Relaxed structures: Fm-3m SrCl2(111) on F-43m CdS(111)A

3 cells of SrCl2(111) on 4 of CdS(111)A, with [11-2] along [10-1]; the film is strained by −2.8% and −2.8% in the plane and +3.9% along its normal. The learned potential PET-MAD placed the film on the substrate, for up to three pairs of terminations. DFT then relaxed up to 6 Å on each side of the interface, with the rest of the substrate held and the rest of the film rigid, and the same atoms of each slab alone.

The interface (28 Cd, 30 Cl, 28 S and 15 Sr atoms), relaxed in r2SCAN+rVV10:
101
Lattice="8.2902 0 0 -4.1451 7.1795 0 0 0 57.6" pbc="T T F"
S 4.142 2.344 7.133
S -2.031 6.013 7.136
S 2.023 6.007 7.134
Cd 4.143 0.003 8.087
Cd 2.458 3.814 8.129
Cd 5.827 3.816 8.123
Cd 4.139 6.735 8.125
S -0.002 0.014 10.616
S -2.066 3.585 10.616
S 2.059 3.585 10.619
S 4.142 0 10.652
Cd 2.086 1.189 11.458
Cd 6.199 1.188 11.457
Cd -0.005 4.804 11.458
Cd 4.142 4.788 11.477
S 2.072 1.197 14
S 6.218 1.197 14
S 0 4.786 14
S 4.145 4.786 14
Cd 0 2.393 14.846
Cd 4.145 2.393 14.846
Cd -2.073 5.983 14.846
Cd 2.072 5.983 14.846
S 0 2.393 17.384
S 4.145 2.393 17.384
S -2.073 5.983 17.384
S 2.072 5.983 17.384
Cd 0 0 18.23
Cd 4.145 0 18.23
Cd -2.073 3.59 18.23
Cd 2.072 3.59 18.23
S 0 0 20.768
S 4.145 0 20.768
S -2.073 3.59 20.768
S 2.072 3.59 20.768
Cd 2.072 1.197 21.615
Cd 6.218 1.197 21.615
Cd 0 4.786 21.615
Cd 4.145 4.786 21.615
S 2.072 1.197 24.153
S 6.218 1.197 24.153
S 0 4.786 24.153
S 4.145 4.786 24.153
Cd 0 2.395 24.985
Cd 4.143 2.392 24.983
Cd -2.073 5.983 24.99
Cd 2.074 5.982 24.988
S 4.062 2.299 27.513
S -0.037 2.502 27.515
S 2.184 5.938 27.521
S -2.08 5.982 27.539
Cd 6.097 3.566 28.248
Cd 0.027 0.108 28.264
Cd 0.078 7.082 28.259
Cd 2.075 3.57 28.537
Cl 5.524 3.656 30.746
Cl 0.299 0.552 30.791
Cl 0.276 6.575 30.772
S 2.039 3.554 30.943
Sr -0.517 3.548 32.441
Sr 3.256 1.336 32.474
Sr 3.282 5.756 32.454
Cl 6.144 1.173 33.41
Cl -2.132 5.941 33.455
Cl 2.001 3.555 33.989
Cl 3.425 1.098 35.642
Cl -0.84 3.547 35.645
Cl 3.421 6.02 35.635
Sr 6.147 1.16 36.788
Sr 2.001 3.554 36.788
Sr -2.144 5.947 36.788
Cl 0.619 1.16 37.866
Cl 4.764 3.553 37.866
Cl 0.619 5.946 37.866
Cl 6.147 1.16 39.884
Cl 2.002 3.553 39.884
Cl -2.143 5.946 39.884
Sr 0.62 1.16 40.963
Sr 4.765 3.554 40.963
Sr 0.62 5.947 40.963
Cl 3.382 1.16 42.041
Cl -0.763 3.553 42.041
Cl 3.382 5.946 42.041
Cl 0.62 1.16 44.059
Cl 4.765 3.553 44.059
Cl 0.62 5.946 44.059
Sr 3.383 1.16 45.138
Sr -0.762 3.554 45.138
Sr 3.383 5.947 45.138
Cl 6.148 1.162 46.214
Cl 2.003 3.555 46.214
Cl -2.142 5.948 46.214
Cl 3.368 1.149 48.212
Cl -0.777 3.542 48.212
Cl 3.368 5.936 48.212
Sr 6.131 1.149 49.291
Sr 1.986 3.542 49.291
Sr -2.159 5.935 49.291
Cl 0.607 1.15 50.467
Cl 4.752 3.543 50.467
Cl 0.607 5.937 50.467

The strained slab of Fm-3m SrCl2(111) alone (30 Cl and 15 Sr atoms), relaxed in r2SCAN+rVV10:
45
Lattice="8.2902 0 0 -4.1451 7.1795 0 0 0 33.6" pbc="T T F"
Cl 0.62 1.162 7.292
Cl 4.765 3.555 7.292
Cl 0.62 5.948 7.292
Sr 3.382 1.161 8.475
Sr -0.763 3.555 8.475
Sr 3.383 5.948 8.475
Cl 6.145 1.16 9.555
Cl 2 3.553 9.555
Cl -2.145 5.947 9.555
Cl 3.383 1.16 11.554
Cl -0.762 3.554 11.554
Cl 3.383 5.947 11.554
Sr 6.147 1.16 12.63
Sr 2.001 3.554 12.63
Sr -2.144 5.947 12.63
Cl 0.619 1.16 13.708
Cl 4.764 3.553 13.708
Cl 0.619 5.946 13.708
Cl 6.147 1.16 15.726
Cl 2.002 3.553 15.726
Cl -2.143 5.946 15.726
Sr 0.62 1.16 16.805
Sr 4.765 3.554 16.805
Sr 0.62 5.947 16.805
Cl 3.382 1.16 17.883
Cl -0.763 3.553 17.883
Cl 3.382 5.946 17.883
Cl 0.62 1.16 19.901
Cl 4.765 3.553 19.901
Cl 0.62 5.946 19.901
Sr 3.383 1.16 20.98
Sr -0.762 3.554 20.98
Sr 3.383 5.947 20.98
Cl 6.148 1.162 22.056
Cl 2.003 3.555 22.056
Cl -2.142 5.948 22.056
Cl 3.368 1.149 24.054
Cl -0.777 3.542 24.054
Cl 3.368 5.936 24.054
Sr 6.131 1.149 25.133
Sr 1.986 3.542 25.133
Sr -2.159 5.935 25.133
Cl 0.607 1.15 26.308
Cl 4.752 3.543 26.308
Cl 0.607 5.937 26.308

The interface (28 Cd, 30 Cl, 28 S and 15 Sr atoms), relaxed in r2SCAN+rVV10:
101
Lattice="8.2902 0 0 -4.1451 7.1795 0 0 0 57.6" pbc="T T F"
Cd 2.061 1.176 7.108
S 2.071 5.981 7.924
S 0.082 2.338 8.094
S 4.052 2.338 8.074
S -2.072 6.07 8.102
Cd 6.21 3.574 8.725
Cd 2.069 3.78 9.03
Cd 0.167 7.077 9.036
Cd 3.975 7.074 9.041
S 6.218 3.588 11.337
S 2.072 3.595 11.538
S 0.005 7.177 11.543
S 4.141 7.179 11.546
Cd 2.072 1.197 12.321
Cd 6.218 1.197 12.321
Cd 0 4.786 12.321
Cd 4.145 4.786 12.321
S 2.072 1.197 14.86
S 6.218 1.197 14.86
S 0 4.786 14.86
S 4.145 4.786 14.86
Cd 0 2.393 15.706
Cd 4.145 2.393 15.706
Cd -2.073 5.983 15.706
Cd 2.072 5.983 15.706
S 0 2.393 18.244
S 4.145 2.393 18.244
S -2.073 5.983 18.244
S 2.072 5.983 18.244
Cd 0 0 19.09
Cd 4.145 0 19.09
Cd -2.073 3.59 19.09
Cd 2.072 3.59 19.09
S 0 0 21.629
S 4.145 0 21.629
S -2.073 3.59 21.629
S 2.072 3.59 21.629
Cd 2.072 1.197 22.475
Cd 6.218 1.197 22.475
Cd 0 4.786 22.475
Cd 4.145 4.786 22.475
S 6.181 1.109 24.998
S 2.029 1.286 24.997
S 4.252 4.793 24.997
S 0.005 4.787 25.05
Cd 4.158 2.396 25.791
Cd -0.101 2.367 25.873
Cd 2.158 5.897 25.871
Cd -2.03 6.096 25.869
S 4.167 2.399 28.335
S -0.268 2.231 28.408
S 2.37 5.819 28.405
S -2.07 6.323 28.403
Cd 1.887 3.403 28.809
Cd -2.107 3.87 28.81
Cd 0.273 7.096 28.803
Sr 0.011 0.001 30.619
Cl 5.324 0.088 31.319
Cl 1.587 2.537 31.326
Cl 5.6 4.567 31.326
Sr 4.175 2.401 32.892
Sr 0.031 4.791 32.882
Cl -1.284 2.318 33.587
Cl 2.832 4.898 33.574
Cl -1.44 7.166 33.608
Cl 4.18 2.406 35.758
Cl 0.039 4.789 35.754
Cl 0.035 0.007 35.877
Sr 2.8 0.008 36.817
Sr -1.345 2.401 36.817
Sr 2.8 4.794 36.817
Cl 5.562 0.007 37.895
Cl 1.417 2.4 37.895
Cl -2.728 4.794 37.895
Cl 2.8 0.008 39.914
Cl -1.345 2.401 39.914
Cl 2.8 4.794 39.914
Sr 5.563 0.008 40.992
Sr 1.418 2.401 40.992
Sr -2.727 4.794 40.992
Cl 0.036 0.007 42.07
Cl 4.181 2.4 42.07
Cl 0.036 4.794 42.07
Cl 5.564 0.008 44.088
Cl 1.419 2.401 44.088
Cl -2.727 4.794 44.088
Sr 0.037 0.008 45.167
Sr 4.182 2.401 45.167
Sr 0.037 4.794 45.167
Cl 2.801 0.009 46.243
Cl -1.344 2.402 46.243
Cl 2.801 4.795 46.243
Cl 4.166 2.39 48.241
Cl 0.021 4.783 48.241
Cl -4.124 7.176 48.241
Sr -1.361 2.389 49.32
Sr 2.784 4.782 49.32
Sr -1.361 7.176 49.32
Cl 1.406 2.391 50.496
Cl -2.739 4.784 50.496
Cl 1.406 7.177 50.496
